Relaxed structures from a DFT study of Si at the Σ9 (221)[1-10] symmetric tilt grain boundary in fcc Ir

They can include metastable forms and reference structures, such as a clean host or a free molecule. Learned potentials proposed many of the starting structures, and made any amorphous part.

A periodic cell (Ir152Si), relaxed in r2SCAN with the first 24 atoms held:
153
Lattice="5.4376 8.1564 0 -5.4376 8.1564 0 0 0 24.9579" pbc="T T T"
Ir -3.399 6.175 0.545
Ir -0.68 6.175 0.545
Ir 2.039 6.175 0.545
Ir -0.68 14.331 0.545
Ir -4.758 8.354 1.165
Ir -2.039 8.355 1.165
Ir 0.68 8.355 1.165
Ir 3.399 8.355 1.165
Ir -0.68 2.534 1.722
Ir -3.399 10.689 1.722
Ir -0.68 10.69 1.722
Ir 2.039 10.69 1.722
Ir -2.039 6.612 23.236
Ir 0.68 6.612 23.236
Ir 3.399 6.612 23.236
Ir 0.68 14.768 23.236
Ir -0.68 4.277 23.792
Ir 2.039 4.277 23.792
Ir -0.68 12.433 23.792
Ir 2.039 12.433 23.792
Ir 0.68 2.096 24.413
Ir -2.039 10.253 24.413
Ir 0.68 10.253 24.413
Ir 3.399 10.253 24.413
Ir -2.036 4.755 2.389
Ir 0.68 4.756 2.398
Ir -2.042 12.911 2.389
Ir 0.679 12.91 2.381
Ir -3.398 7.019 3.042
Ir -0.679 7.02 3.048
Ir 2.039 7.02 3.048
Ir -0.68 15.175 3.042
Ir 0.68 1.138 3.664
Ir -2.037 9.293 3.664
Ir 0.68 9.293 3.665
Ir 3.396 9.294 3.664
Ir -0.68 3.392 4.293
Ir 2.039 3.391 4.293
Ir -0.68 11.546 4.283
Ir 2.039 11.546 4.283
Ir 0.679 13.8 4.921
Ir -2.039 5.659 4.953
Ir 0.679 5.66 4.963
Ir 3.397 5.659 4.953
Ir -3.397 7.942 5.575
Ir -0.678 7.944 5.588
Ir 2.038 7.944 5.588
Ir 4.757 7.943 5.576
Ir 0.68 2.035 6.217
Ir -2.038 10.186 6.217
Ir 0.68 10.186 6.219
Ir 3.398 10.186 6.217
Ir -0.678 12.432 6.843
Ir 2.037 12.432 6.843
Ir -0.682 4.281 6.855
Ir 2.04 4.281 6.855
Ir 0.68 14.686 7.404
Ir -2.035 6.559 7.477
Ir 0.681 6.562 7.486
Ir 3.396 6.56 7.477
Ir -3.392 8.823 8.123
Ir 4.752 8.824 8.123
Ir -0.678 8.829 8.157
Ir 2.037 8.829 8.158
Ir 0.681 2.936 8.765
Ir -2.026 11.088 8.755
Ir 0.68 11.075 8.779
Ir 3.387 11.088 8.754
Ir -3.394 5.19 9.383
Ir -0.683 5.206 9.405
Ir 2.043 5.207 9.405
Ir -0.686 13.346 9.383
Ir -4.756 7.413 9.909
Ir -2.018 7.46 10.046
Ir 3.379 7.46 10.047
Ir 0.68 7.469 10.072
Ir -0.703 1.59 10.698
Ir -3.376 9.745 10.697
Ir -0.682 9.686 10.755
Ir 2.042 9.688 10.755
Ir -2.035 3.848 11.271
Ir 0.68 3.906 11.279
Ir -2.044 12.004 11.271
Ir 0.678 12.013 11.288
Ir -3.382 6.015 11.944
Ir -0.688 6.055 11.934
Ir 2.046 6.055 11.934
Ir -0.698 14.171 11.945
Si -4.761 8.17 12.011
Ir 0.681 10.142 13.03
Ir -2.028 10.156 13.046
Ir 3.388 10.156 13.047
Ir 0.681 2.133 13.064
Ir -0.674 7.967 13.658
Ir 2.031 7.967 13.659
Ir -3.312 7.917 13.779
Ir 4.669 7.917 13.78
Ir -2.041 5.623 14.227
Ir 0.678 5.633 14.22
Ir 3.396 5.622 14.226
Ir 0.677 13.782 14.244
Ir -0.689 3.401 14.915
Ir 2.045 3.401 14.916
Ir -0.682 11.557 14.904
Ir 2.039 11.558 14.904
Ir 0.679 1.139 15.599
Ir -2.031 9.312 15.578
Ir 0.678 9.298 15.557
Ir 3.388 9.313 15.578
Ir -3.404 7.008 16.23
Ir -0.677 7.02 16.179
Ir 2.037 7.019 16.179
Ir -0.676 15.163 16.231
Ir -2.041 4.763 16.813
Ir 0.679 4.768 16.808
Ir -2.039 12.92 16.813
Ir 0.679 12.913 16.813
Ir -0.683 2.497 17.481
Ir -3.396 10.653 17.481
Ir -0.673 10.657 17.488
Ir 2.031 10.657 17.488
Ir -4.759 8.362 18.119
Ir -2.036 8.365 18.11
Ir 0.679 8.369 18.1
Ir 3.393 8.365 18.11
Ir -0.679 6.12 18.735
Ir 2.037 6.119 18.735
Ir -3.398 6.116 18.758
Ir -0.682 14.272 18.759
Ir -2.039 3.875 19.377
Ir 0.679 3.873 19.371
Ir -2.04 12.031 19.377
Ir 0.68 12.033 19.383
Ir -0.681 1.589 20.001
Ir -3.398 9.745 20.002
Ir -0.679 9.745 20.002
Ir 2.038 9.745 20.002
Ir -4.758 7.478 20.672
Ir -2.037 7.478 20.669
Ir 0.679 7.478 20.666
Ir 3.396 7.477 20.67
Ir -3.398 5.221 21.299
Ir -0.679 5.221 21.29
Ir 2.037 5.221 21.29
Ir -0.682 13.377 21.299
Ir 0.68 2.946 21.91
Ir -2.038 11.102 21.912
Ir 0.679 11.102 21.914
Ir 3.398 11.102 21.912
Ir -3.398 8.837 22.566
Ir -0.678 8.837 22.566
Ir 2.039 8.837 22.566
Ir 4.759 8.837 22.566

A periodic cell (Ir151Si), relaxed in r2SCAN with the first 24 atoms held:
152
Lattice="5.4376 8.1564 0 -5.4376 8.1564 0 0 0 24.9579" pbc="T T T"
Ir -3.399 6.175 0.545
Ir -0.68 6.175 0.545
Ir 2.039 6.175 0.545
Ir -0.68 14.331 0.545
Ir -4.758 8.354 1.165
Ir -2.039 8.355 1.165
Ir 0.68 8.355 1.165
Ir 3.399 8.355 1.165
Ir -0.68 2.534 1.722
Ir -3.399 10.689 1.722
Ir -0.68 10.69 1.722
Ir 2.039 10.69 1.722
Ir -2.039 6.612 23.236
Ir 0.68 6.612 23.236
Ir 3.399 6.612 23.236
Ir 0.68 14.768 23.236
Ir -0.68 4.277 23.792
Ir 2.039 4.277 23.792
Ir -0.68 12.433 23.792
Ir 2.039 12.433 23.792
Ir 0.68 2.096 24.413
Ir -2.039 10.253 24.413
Ir 0.68 10.253 24.413
Ir 3.399 10.253 24.413
Ir -2.04 4.749 2.403
Ir 0.68 4.752 2.403
Ir -2.04 12.905 2.405
Ir 0.679 12.908 2.404
Ir -3.398 7.011 3.059
Ir -0.679 7.012 3.059
Ir 2.04 7.011 3.057
Ir -0.68 15.168 3.058
Ir 0.68 1.13 3.674
Ir -2.04 9.283 3.692
Ir 0.68 9.287 3.674
Ir 3.399 9.285 3.679
Ir -0.678 3.381 4.306
Ir 2.037 3.381 4.305
Ir -0.679 11.538 4.306
Ir 2.037 11.538 4.306
Ir -2.04 5.644 4.976
Ir 0.681 5.644 4.976
Ir 3.397 5.643 4.983
Ir 0.677 13.8 4.976
Ir -3.404 7.925 5.609
Ir -0.673 7.926 5.609
Ir 2.04 7.932 5.601
Ir 4.758 7.932 5.602
Ir 0.685 2.019 6.24
Ir -2.039 10.169 6.235
Ir 0.674 10.175 6.24
Ir 3.398 10.174 6.24
Ir -0.677 4.262 6.879
Ir 2.046 4.254 6.893
Ir -0.688 12.41 6.893
Ir 2.035 12.418 6.879
Ir 0.681 6.547 7.499
Ir 3.4 6.542 7.506
Ir -2.038 6.552 7.501
Ir 0.682 14.704 7.499
Ir -3.399 8.816 8.179
Ir -0.679 8.816 8.179
Ir 2.041 8.809 8.176
Ir 4.756 8.81 8.177
Ir 0.682 2.902 8.802
Ir 0.677 11.059 8.803
Ir 3.398 11.06 8.803
Ir -2.04 11.057 8.888
Ir -3.396 5.191 9.413
Ir -0.682 5.191 9.412
Ir 2.044 5.18 9.426
Ir -0.685 13.337 9.427
Ir -4.754 7.443 10.075
Ir -2.039 7.447 10.071
Ir 0.675 7.442 10.074
Ir 3.398 7.43 10.085
Ir -0.679 1.489 10.782
Ir 2.039 9.644 10.783
Ir -3.425 9.653 10.788
Ir -0.655 9.651 10.79
Ir 0.648 3.834 11.279
Ir -2.039 3.862 11.304
Ir 0.71 11.991 11.28
Si -2.036 12.121 11.325
Ir -3.403 6.024 11.933
Ir -0.675 6.025 11.931
Ir 2.053 5.995 11.944
Ir -0.694 14.154 11.945
Ir -2.038 10.274 12.95
Ir 0.674 2.018 13.038
Ir 0.686 10.174 13.038
Ir 3.399 10.159 13.034
Ir -3.401 7.994 13.596
Ir -0.678 7.993 13.597
Ir 2.041 7.98 13.624
Ir 4.756 7.981 13.625
Ir -2.041 5.664 14.202
Ir 0.675 5.668 14.213
Ir 3.397 5.673 14.232
Ir 0.682 13.823 14.21
Ir -0.682 3.428 14.883
Ir 2.037 3.44 14.873
Ir -0.68 11.596 14.874
Ir 2.039 11.584 14.883
Ir 0.69 1.157 15.527
Ir -2.04 9.326 15.492
Ir 0.669 9.313 15.527
Ir 3.398 9.314 15.531
Ir -3.395 7.049 16.143
Ir -0.683 7.049 16.143
Ir 2.035 7.046 16.156
Ir -0.676 15.203 16.156
Ir -2.039 4.788 16.78
Ir 0.675 4.787 16.783
Ir -2.039 12.943 16.784
Ir 0.684 12.944 16.782
Ir -0.68 2.507 17.447
Ir -3.398 10.673 17.445
Ir -0.679 10.673 17.444
Ir 2.039 10.664 17.447
Ir -4.756 8.384 18.08
Ir -2.04 8.392 18.064
Ir 0.676 8.384 18.079
Ir 3.398 8.383 18.083
Ir -3.397 6.138 18.713
Ir -0.681 6.138 18.714
Ir 2.038 6.136 18.717
Ir -0.678 14.293 18.717
Ir -2.039 3.887 19.35
Ir 0.68 3.888 19.352
Ir -2.039 12.044 19.352
Ir 0.68 12.045 19.352
Ir -0.679 1.601 19.98
Ir -3.398 9.76 19.978
Ir -0.681 9.76 19.977
Ir 2.039 9.758 19.98
Ir -2.04 7.49 20.646
Ir -4.757 7.488 20.651
Ir 0.678 7.488 20.651
Ir 3.398 7.487 20.653
Ir -3.399 5.229 21.274
Ir -0.681 5.229 21.275
Ir 2.038 5.23 21.278
Ir -0.68 13.386 21.278
Ir 0.679 2.952 21.9
Ir -2.039 11.109 21.901
Ir 0.681 11.108 21.899
Ir 3.399 11.108 21.9
Ir -3.397 8.841 22.552
Ir -0.679 8.842 22.552
Ir 2.039 8.841 22.554
Ir 4.759 8.841 22.553

A periodic cell (Ir151Si), relaxed in r2SCAN with the first 24 atoms held:
152
Lattice="5.4376 8.1564 0 -5.4376 8.1564 0 0 0 24.9579" pbc="T T T"
Ir -3.399 6.175 0.545
Ir -0.68 6.175 0.545
Ir 2.039 6.175 0.545
Ir -0.68 14.331 0.545
Ir -4.758 8.354 1.165
Ir -2.039 8.355 1.165
Ir 0.68 8.355 1.165
Ir 3.399 8.355 1.165
Ir -0.68 2.534 1.722
Ir -3.399 10.689 1.722
Ir -0.68 10.69 1.722
Ir 2.039 10.69 1.722
Ir -2.039 6.612 23.236
Ir 0.68 6.612 23.236
Ir 3.399 6.612 23.236
Ir 0.68 14.768 23.236
Ir -0.68 4.277 23.792
Ir 2.039 4.277 23.792
Ir -0.68 12.433 23.792
Ir 2.039 12.433 23.792
Ir 0.68 2.096 24.413
Ir -2.039 10.253 24.413
Ir 0.68 10.253 24.413
Ir 3.399 10.253 24.413
Ir -2.04 4.76 2.406
Ir 0.679 4.76 2.406
Ir -2.04 12.918 2.412
Ir 0.679 12.919 2.411
Ir -3.399 7.027 3.059
Ir -0.68 7.027 3.059
Ir 2.038 7.027 3.059
Ir -0.68 15.183 3.06
Ir 0.678 1.147 3.681
Ir -2.039 9.307 3.684
Ir 0.679 9.307 3.684
Ir 3.399 9.304 3.68
Ir -0.681 3.405 4.308
Ir 2.036 3.404 4.311
Ir -0.681 11.565 4.326
Ir 2.039 11.56 4.311
Ir -2.042 5.675 4.98
Ir 0.678 5.676 4.98
Ir 3.397 5.678 4.986
Ir 0.677 13.834 4.986
Ir -3.4 7.96 5.608
Ir -0.681 7.961 5.612
Ir 2.039 7.96 5.606
Ir 4.757 7.958 5.614
Ir 0.677 2.051 6.244
Ir 3.398 10.207 6.244
Ir -2.047 10.206 6.255
Ir 0.685 10.205 6.254
Ir -0.681 4.298 6.877
Ir 2.038 4.3 6.886
Ir -0.681 12.454 6.889
Ir 2.036 12.456 6.885
Ir -2.042 6.586 7.511
Ir 0.682 6.586 7.511
Ir 3.4 6.586 7.525
Ir 0.677 14.743 7.525
Ir 4.757 8.847 8.188
Ir -3.398 8.86 8.179
Ir -0.681 8.87 8.18
Ir 2.037 8.859 8.178
Ir 0.679 2.951 8.81
Ir -2.04 11.122 8.834
Ir 0.676 11.123 8.83
Ir 3.396 11.106 8.809
Ir -3.402 5.233 9.436
Ir -0.682 5.228 9.425
Ir 2.04 5.234 9.438
Ir -0.682 13.391 9.457
Ir -4.759 7.49 10.135
Ir -2.036 7.51 10.073
Ir 0.671 7.514 10.072
Ir 3.396 7.489 10.134
Ir -0.682 1.557 10.771
Ir -3.404 9.734 10.758
Ir 2.042 9.732 10.758
Ir -0.681 9.752 10.756
Ir -2.037 3.885 11.322
Ir 0.675 3.886 11.323
Ir -2.045 12.141 11.41
Ir 0.685 12.119 11.39
Ir -3.338 6.099 11.915
Ir -0.684 6.083 11.929
Ir 1.963 6.107 11.912
Si -0.668 14.204 11.919
Ir 0.68 1.97 13.026
Ir -2.039 10.121 13.018
Ir 0.679 10.121 13.02
Ir 3.397 10.126 13.026
Ir 4.757 7.896 13.504
Ir -3.398 7.952 13.652
Ir -0.682 7.951 13.655
Ir 2.035 7.951 13.652
Ir 3.4 5.558 14.072
Ir 0.677 13.726 14.097
Ir -2.04 5.599 14.194
Ir 0.675 5.6 14.195
Ir -0.682 3.382 14.885
Ir 2.033 3.38 14.876
Ir -0.682 11.539 14.878
Ir 2.041 11.537 14.877
Ir 0.671 1.117 15.533
Ir -2.04 9.276 15.531
Ir 0.678 9.276 15.531
Ir 3.406 9.271 15.533
Ir -3.405 6.997 16.143
Ir 2.045 6.996 16.142
Ir -0.681 15.142 16.082
Ir -0.68 6.998 16.155
Ir -2.044 4.747 16.78
Ir 0.684 4.748 16.779
Ir -2.036 12.906 16.767
Ir 0.675 12.905 16.768
Ir -3.404 10.631 17.442
Ir -0.68 10.638 17.445
Ir 2.043 10.63 17.442
Ir -0.681 2.478 17.452
Ir -4.764 8.344 18.065
Ir -2.043 8.349 18.071
Ir 0.682 8.348 18.072
Ir 3.403 8.343 18.065
Ir -3.402 6.106 18.71
Ir -0.68 6.105 18.715
Ir 2.042 6.106 18.71
Ir -0.68 14.265 18.699
Ir -2.042 12.017 19.338
Ir 0.682 12.017 19.34
Ir -2.039 3.862 19.355
Ir 0.678 3.863 19.355
Ir -0.681 1.575 19.977
Ir -3.402 9.731 19.973
Ir -0.68 9.727 19.969
Ir 2.041 9.731 19.974
Ir -4.759 7.467 20.646
Ir -2.041 7.466 20.649
Ir 0.68 7.467 20.65
Ir 3.398 7.467 20.647
Ir -3.401 5.212 21.277
Ir -0.681 5.213 21.276
Ir 2.04 5.213 21.276
Ir -0.681 13.371 21.27
Ir 0.681 2.939 21.899
Ir -2.039 11.096 21.89
Ir 0.68 11.095 21.89
Ir 3.398 11.095 21.899
Ir -3.398 8.832 22.55
Ir -0.679 8.834 22.549
Ir 2.04 8.833 22.55
Ir 4.759 8.832 22.552

A periodic cell (Ir151Si), relaxed in r2SCAN with the first 24 atoms held:
152
Lattice="5.4376 8.1564 0 -5.4376 8.1564 0 0 0 24.9579" pbc="T T T"
Ir -3.399 6.175 0.545
Ir -0.68 6.175 0.545
Ir 2.039 6.175 0.545
Ir -0.68 14.331 0.545
Ir -4.758 8.354 1.165
Ir -2.039 8.355 1.165
Ir 0.68 8.355 1.165
Ir 3.399 8.355 1.165
Ir -0.68 2.534 1.722
Ir -3.399 10.689 1.722
Ir -0.68 10.69 1.722
Ir 2.039 10.69 1.722
Ir -2.039 6.612 23.236
Ir 0.68 6.612 23.236
Ir 3.399 6.612 23.236
Ir 0.68 14.768 23.236
Ir -0.68 4.277 23.792
Ir 2.039 4.277 23.792
Ir -0.68 12.433 23.792
Ir 2.039 12.433 23.792
Ir 0.68 2.096 24.413
Ir -2.039 10.253 24.413
Ir 0.68 10.253 24.413
Ir 3.399 10.253 24.413
Ir -2.039 4.753 2.401
Ir 0.679 4.753 2.396
Ir -2.039 12.912 2.402
Ir 0.68 12.909 2.396
Ir -3.406 7.013 3.062
Ir -0.671 7.012 3.061
Ir 2.039 7.021 3.054
Ir -0.679 15.177 3.054
Ir 0.682 1.139 3.679
Ir -2.039 9.296 3.676
Ir 0.678 9.296 3.679
Ir 3.398 9.294 3.678
Ir -0.679 3.392 4.306
Ir 2.04 3.394 4.303
Ir 2.039 11.549 4.307
Ir -0.681 11.551 4.303
Ir -2.04 5.663 4.979
Ir 0.676 5.66 4.97
Ir 3.397 5.654 4.974
Ir 0.682 13.816 4.97
Ir -3.394 7.947 5.604
Ir -0.684 7.947 5.603
Ir 2.036 7.942 5.604
Ir 4.761 7.942 5.605
Ir 0.688 2.037 6.242
Ir -2.038 10.207 6.247
Ir 0.672 10.193 6.241
Ir 3.399 10.187 6.243
Ir -0.679 4.277 6.877
Ir 2.043 4.278 6.887
Ir -0.683 12.436 6.885
Ir 2.038 12.433 6.878
Ir -2.039 6.567 7.505
Ir 0.679 6.555 7.496
Ir 3.399 6.557 7.5
Ir 0.681 14.712 7.497
Ir 2.034 8.826 8.175
Ir 4.764 8.826 8.176
Ir -3.379 8.867 8.18
Ir -0.696 8.861 8.178
Ir 0.689 2.925 8.797
Ir 0.669 11.083 8.796
Ir 3.399 11.08 8.803
Si -2.039 11.001 8.926
Ir -3.405 5.203 9.416
Ir -0.676 5.203 9.417
Ir 2.038 5.193 9.402
Ir -0.682 13.347 9.4
Ir -4.763 7.458 10.07
Ir -2.04 7.462 10.073
Ir 0.684 7.456 10.069
Ir 3.399 7.462 10.07
Ir -0.682 1.517 10.772
Ir -3.402 9.655 10.769
Ir -0.678 9.657 10.766
Ir 2.04 9.674 10.772
Ir -2.04 11.98 11.23
Ir -2.04 3.865 11.294
Ir 0.687 3.866 11.3
Ir 0.67 12.022 11.299
Ir -3.403 6.039 11.931
Ir -0.678 6.039 11.931
Ir 2.052 6.032 11.93
Ir -0.696 14.189 11.929
Ir 0.678 1.997 13.03
Ir -2.038 10.145 13.018
Ir 3.4 10.148 13.026
Ir 0.683 10.154 13.029
Ir -3.399 7.963 13.629
Ir -0.679 7.963 13.629
Ir 2.039 7.964 13.627
Ir 4.758 7.963 13.628
Ir -2.042 5.63 14.199
Ir 0.68 5.63 14.199
Ir 3.396 5.637 14.209
Ir 0.674 13.785 14.198
Ir -0.68 3.407 14.882
Ir 2.04 3.406 14.879
Ir -0.683 11.563 14.878
Ir 2.036 11.563 14.882
Ir 0.68 1.137 15.531
Ir -2.04 9.294 15.529
Ir 0.678 9.294 15.53
Ir 3.398 9.292 15.527
Ir -3.399 7.022 16.152
Ir -0.681 7.022 16.151
Ir 2.038 7.023 16.154
Ir -0.679 15.18 16.154
Ir -2.04 4.764 16.78
Ir 0.679 4.766 16.782
Ir -2.04 12.922 16.782
Ir 0.68 12.923 16.782
Ir -0.68 2.494 17.451
Ir -3.399 10.652 17.451
Ir -0.68 10.652 17.451
Ir 2.039 10.651 17.451
Ir -4.759 8.367 18.08
Ir -2.04 8.367 18.078
Ir 0.679 8.367 18.08
Ir 3.398 8.366 18.079
Ir -3.399 6.121 18.716
Ir -0.68 6.121 18.716
Ir 2.039 6.121 18.716
Ir -0.68 14.277 18.716
Ir -2.039 3.874 19.352
Ir 0.68 3.874 19.353
Ir -2.039 12.03 19.353
Ir 0.679 12.031 19.352
Ir -0.68 1.589 19.98
Ir -3.399 9.746 19.981
Ir -0.68 9.746 19.981
Ir 2.039 9.745 19.98
Ir -2.04 7.477 20.65
Ir -4.759 7.478 20.652
Ir 0.679 7.477 20.652
Ir 3.398 7.478 20.652
Ir -3.399 5.221 21.278
Ir -0.68 5.221 21.278
Ir 2.039 5.221 21.278
Ir -0.68 13.377 21.278
Ir 0.68 2.946 21.901
Ir -2.039 11.102 21.901
Ir 0.68 11.102 21.9
Ir 3.399 11.102 21.901
Ir -3.397 8.837 22.554
Ir -0.679 8.837 22.553
Ir 2.039 8.837 22.553
Ir 4.759 8.837 22.553

A periodic cell (Ir151Si), relaxed in r2SCAN with the first 24 atoms held:
152
Lattice="5.4376 8.1564 0 -5.4376 8.1564 0 0 0 24.9579" pbc="T T T"
Ir -3.399 6.175 0.545
Ir -0.68 6.175 0.545
Ir 2.039 6.175 0.545
Ir -0.68 14.331 0.545
Ir -4.758 8.354 1.165
Ir -2.039 8.355 1.165
Ir 0.68 8.355 1.165
Ir 3.399 8.355 1.165
Ir -0.68 2.534 1.722
Ir -3.399 10.689 1.722
Ir -0.68 10.69 1.722
Ir 2.039 10.69 1.722
Ir -2.039 6.612 23.236
Ir 0.68 6.612 23.236
Ir 3.399 6.612 23.236
Ir 0.68 14.768 23.236
Ir -0.68 4.277 23.792
Ir 2.039 4.277 23.792
Ir -0.68 12.433 23.792
Ir 2.039 12.433 23.792
Ir 0.68 2.096 24.413
Ir -2.039 10.253 24.413
Ir 0.68 10.253 24.413
Ir 3.399 10.253 24.413
Ir -2.039 4.754 2.404
Ir 0.679 4.753 2.404
Ir -2.04 12.912 2.425
Ir 0.68 12.911 2.403
Ir -3.399 7.019 3.056
Ir -0.68 7.019 3.056
Ir 2.038 7.019 3.056
Ir -0.679 15.175 3.055
Ir 0.679 1.135 3.675
Ir -2.039 9.293 3.677
Ir 0.681 9.291 3.675
Ir 3.398 9.291 3.683
Ir -0.683 3.389 4.307
Ir 2.029 3.384 4.311
Ir -0.671 11.541 4.311
Ir 2.041 11.546 4.306
Ir -2.04 5.658 4.976
Ir 0.679 5.661 4.977
Ir 3.398 5.653 4.968
Ir 0.678 13.817 4.977
Ir -3.399 7.945 5.604
Ir -0.679 7.945 5.604
Ir 2.04 7.942 5.607
Ir 4.757 7.942 5.606
Ir 0.681 2.029 6.238
Ir -2.039 10.195 6.239
Ir 0.679 10.186 6.238
Ir 3.399 10.181 6.244
Ir -0.68 4.27 6.881
Ir 2.039 4.281 6.881
Ir -0.68 12.437 6.881
Ir 2.038 12.427 6.881
Ir -2.038 6.557 7.503
Ir 0.68 6.563 7.504
Ir 3.399 6.569 7.508
Ir 0.68 14.718 7.503
Ir -3.396 8.837 8.17
Ir -0.683 8.837 8.17
Ir 2.046 8.807 8.203
Ir 4.751 8.809 8.202
Ir 0.679 2.924 8.803
Ir -2.04 11.087 8.804
Ir 0.679 11.08 8.803
Ir 3.398 11.063 8.81
Ir -3.399 5.194 9.426
Ir -0.679 5.194 9.426
Ir 2.051 5.237 9.416
Ir -0.692 13.391 9.416
Ir -4.706 7.463 10.065
Ir -2.04 7.469 10.076
Ir 0.626 7.461 10.065
Si 3.398 7.507 10.175
Ir -0.696 1.498 10.761
Ir -3.403 9.695 10.758
Ir -0.674 9.696 10.757
Ir 2.057 9.654 10.763
Ir -2.039 3.866 11.311
Ir 0.686 3.876 11.307
Ir 0.674 12.033 11.306
Ir -2.04 12.054 11.305
Ir -3.401 6.046 11.937
Ir -0.678 6.045 11.937
Ir 2.053 6.074 11.91
Ir -0.695 14.23 11.909
Ir 0.682 1.99 13.024
Ir -2.038 10.147 13.017
Ir 0.679 10.147 13.024
Ir 3.4 10.152 13.033
Ir -3.401 7.967 13.633
Ir -0.68 7.966 13.634
Ir 2.04 7.972 13.641
Ir 4.755 7.971 13.641
Ir -2.042 5.633 14.206
Ir 0.687 5.637 14.195
Ir 3.397 5.63 14.189
Ir 0.668 13.794 14.195
Ir -0.68 3.408 14.88
Ir 2.037 3.407 14.878
Ir -0.682 11.563 14.878
Ir 2.036 11.564 14.881
Ir 0.679 1.141 15.533
Ir -2.041 9.296 15.527
Ir 0.677 9.296 15.533
Ir 3.397 9.299 15.536
Ir -3.4 7.021 16.152
Ir -0.68 7.021 16.152
Ir 2.039 7.024 16.154
Ir -0.681 15.18 16.154
Ir -2.04 4.765 16.782
Ir 0.68 4.767 16.779
Ir -2.039 12.923 16.781
Ir 0.679 12.923 16.779
Ir -0.68 2.498 17.454
Ir -3.398 10.654 17.451
Ir -0.681 10.654 17.451
Ir 2.038 10.654 17.453
Ir -4.759 8.368 18.079
Ir -2.041 8.366 18.076
Ir 0.679 8.368 18.08
Ir 3.398 8.368 18.082
Ir -3.399 6.122 18.716
Ir -0.68 6.122 18.715
Ir 2.039 6.123 18.717
Ir -0.681 14.279 18.716
Ir -2.04 3.876 19.354
Ir 0.679 3.876 19.352
Ir -2.04 12.032 19.352
Ir 0.679 12.033 19.352
Ir -0.68 1.59 19.981
Ir -3.399 9.746 19.979
Ir -0.68 9.746 19.979
Ir 2.038 9.747 19.981
Ir -4.758 7.478 20.652
Ir -2.04 7.478 20.651
Ir 0.679 7.478 20.652
Ir 3.398 7.478 20.653
Ir -3.4 5.221 21.277
Ir -0.68 5.222 21.278
Ir 2.038 5.221 21.278
Ir -0.681 13.377 21.278
Ir 0.68 2.946 21.901
Ir -2.039 11.103 21.9
Ir 0.68 11.103 21.901
Ir 3.399 11.102 21.901
Ir -3.398 8.837 22.553
Ir -0.679 8.837 22.553
Ir 2.04 8.837 22.553
Ir 4.759 8.837 22.553
